Relaxed structures: BaIr2

In BaIr2, one Ir atom in 16 was replaced by Si or Cu. All runs used one cell of 24 atoms, in which the atoms and the lattice relaxed.

BaIr2 (P4332), relaxed in HSE06:
{"group": "P4_332", "cell": {"a": 6.724}, "sites": [["Ba", "4a", 0.125, 0.125, 0.125], ["Ir", "8c", 0.0992, 0.5992, 0.9008]]}

Si substituting for Ir in BaIr2 (P4332), 1 in 16, relaxed in r2SCAN:
{"group": "R3", "cell": {"a": 9.461, "c": 23.62}, "sites": [["Ba", "3a", 0, 0, 0.4379], ["Ba", "3a", 0, 0, 0.9421], ["Ba", "9b", 0.0804, 0.4121, 0.353], ["Ba", "9b", 0.083, 0.4152, 0.8535], ["Ir", "3a", 0, 0, 0.0776], ["Ir", "3a", 0, 0, 0.2988], ["Ir", "3a", 0, 0, 0.5749], ["Ir", "9b", 0.0323, 0.7631, 0.0664], ["Ir", "9b", 0.0403, 0.7681, 0.5672], ["Ir", "9b", 0.0995, 0.7032, 0.9746], ["Ir", "9b", 0.1067, 0.7032, 0.4748], ["Si", "3a", 0, 0, 0.8001]]}

Si substituting for Ir in BaIr2 (P4332), 1 in 16, relaxed in PBEsol:
{"group": "R3", "cell": {"a": 9.388, "c": 23.432}, "sites": [["Ba", "3a", 0, 0, 0.4379], ["Ba", "3a", 0, 0, 0.9422], ["Ba", "9b", 0.0805, 0.4119, 0.3531], ["Ba", "9b", 0.0832, 0.4154, 0.8535], ["Ir", "3a", 0, 0, 0.0782], ["Ir", "3a", 0, 0, 0.2981], ["Ir", "3a", 0, 0, 0.5755], ["Ir", "9b", 0.0334, 0.7637, 0.0666], ["Ir", "9b", 0.0423, 0.7692, 0.5673], ["Ir", "9b", 0.1004, 0.7048, 0.9744], ["Ir", "9b", 0.1078, 0.705, 0.4746], ["Si", "3a", 0, 0, 0.7996]]}

Si substituting for Ir in BaIr2 (P4332), 1 in 16, relaxed in HSE06:
{"group": "R3", "cell": {"a": 9.427, "c": 23.589}, "sites": [["Ba", "3a", 0, 0, 0.438], ["Ba", "3a", 0, 0, 0.9423], ["Ba", "9b", 0.0802, 0.4124, 0.353], ["Ba", "9b", 0.083, 0.4144, 0.8535], ["Ir", "3a", 0, 0, 0.077], ["Ir", "3a", 0, 0, 0.2994], ["Ir", "3a", 0, 0, 0.5744], ["Ir", "9b", 0.0315, 0.7623, 0.066], ["Ir", "9b", 0.0385, 0.7669, 0.5671], ["Ir", "9b", 0.0986, 0.7018, 0.9748], ["Ir", "9b", 0.1051, 0.7016, 0.475], ["Si", "3a", 0, 0, 0.8009]]}

Cu substituting for Ir in BaIr2 (P4332), 1 in 16, relaxed in r2SCAN:
{"group": "R3", "cell": {"a": 9.485, "c": 23.588}, "sites": [["Ba", "3a", 0, 0, 0.4392], ["Ba", "3a", 0, 0, 0.9383], ["Ba", "9b", 0.0812, 0.4128, 0.3545], ["Ba", "9b", 0.0838, 0.4143, 0.8533], ["Cu", "3a", 0, 0, 0.7997], ["Ir", "3a", 0, 0, 0.0753], ["Ir", "3a", 0, 0, 0.2984], ["Ir", "3a", 0, 0, 0.5775], ["Ir", "9b", 0.0362, 0.7665, 0.0662], ["Ir", "9b", 0.0375, 0.7681, 0.5675], ["Ir", "9b", 0.0968, 0.7071, 0.4747], ["Ir", "9b", 0.1007, 0.7043, 0.9743]]}

Cu substituting for Ir in BaIr2 (P4332), 1 in 16, relaxed in PBEsol:
{"group": "R3", "cell": {"a": 9.404, "c": 23.394}, "sites": [["Ba", "3a", 0, 0, 0.4391], ["Ba", "3a", 0, 0, 0.9387], ["Ba", "9b", 0.0812, 0.4128, 0.3545], ["Ba", "9b", 0.0838, 0.4146, 0.8533], ["Cu", "3a", 0, 0, 0.7989], ["Ir", "3a", 0, 0, 0.076], ["Ir", "3a", 0, 0, 0.2979], ["Ir", "3a", 0, 0, 0.5779], ["Ir", "9b", 0.0373, 0.7667, 0.0666], ["Ir", "9b", 0.0395, 0.7688, 0.5675], ["Ir", "9b", 0.1, 0.7087, 0.4744], ["Ir", "9b", 0.1013, 0.7058, 0.9742]]}

Cu substituting for Ir in BaIr2 (P4332), 1 in 16, relaxed in HSE06:
{"group": "R3", "cell": {"a": 9.467, "c": 23.613}, "sites": [["Ba", "3a", 0, 0, 0.4398], ["Ba", "3a", 0, 0, 0.9377], ["Ba", "9b", 0.0809, 0.4119, 0.355], ["Ba", "9b", 0.084, 0.4128, 0.8531], ["Cu", "3a", 0, 0, 0.8002], ["Ir", "3a", 0, 0, 0.074], ["Ir", "3a", 0, 0, 0.2985], ["Ir", "3a", 0, 0, 0.5777], ["Ir", "9b", 0.0352, 0.768, 0.568], ["Ir", "9b", 0.0366, 0.7679, 0.0652], ["Ir", "9b", 0.0872, 0.707, 0.4751], ["Ir", "9b", 0.1007, 0.7036, 0.9743]]}
